Relaxed crystal structures

V3CAs (Pnma), relaxed in r2SCAN:
{"group": "Pnma", "cell": {"a": 5.822, "b": 7.71, "c": 5.366}, "sites": [["V", "4c", 0.5002, 0.25, 0.1019], ["V", "8d", 0.3098, 0.0459, 0.6758], ["As", "4c", 0.0989, 0.25, 0.9626], ["C", "4b", 0, 0, 0.5]]}

V3CAs (Pnma), relaxed in r2SCAN:
{"group": "Pnma", "cell": {"a": 7.437, "b": 3.006, "c": 10.858}, "sites": [["As", "4c", 0.4647, 0.25, 0.6678], ["C", "4c", 0.1546, 0.25, 0.4454], ["V", "4c", 0.184, 0.25, 0.0085], ["V", "4c", 0.2616, 0.25, 0.2722], ["V", "4c", 0.0137, 0.25, 0.6035]]}

V3CAs (Pnma), no spin, relaxed in r2SCAN:
{"group": "Pnma", "cell": {"a": 7.095, "b": 3.06, "c": 10.965}, "sites": [["As", "4c", 0.4489, 0.25, 0.6675], ["C", "4c", 0.1544, 0.25, 0.443], ["V", "4c", 0.1804, 0.25, 0.0023], ["V", "4c", 0.2688, 0.25, 0.2764], ["V", "4c", 0.0219, 0.25, 0.6044]]}

V3CAs (Pnma), relaxed in LDA:
{"group": "Pnma", "cell": {"a": 7.086, "b": 2.973, "c": 10.831}, "sites": [["As", "4c", 0.4517, 0.25, 0.6678], ["C", "4c", 0.154, 0.25, 0.4435], ["V", "4c", 0.1798, 0.25, 0.0029], ["V", "4c", 0.2691, 0.25, 0.2772], ["V", "4c", 0.0207, 0.25, 0.6044]]}

Nb3CAs (Pnma), relaxed in r2SCAN:
{"group": "Pnma", "cell": {"a": 7.711, "b": 3.273, "c": 11.788}, "sites": [["As", "4c", 0.4565, 0.25, 0.6677], ["C", "4c", 0.1559, 0.25, 0.4458], ["Nb", "4c", 0.1775, 0.25, 0.0059], ["Nb", "4c", 0.2644, 0.25, 0.2751], ["Nb", "4c", 0.0187, 0.25, 0.6061]]}
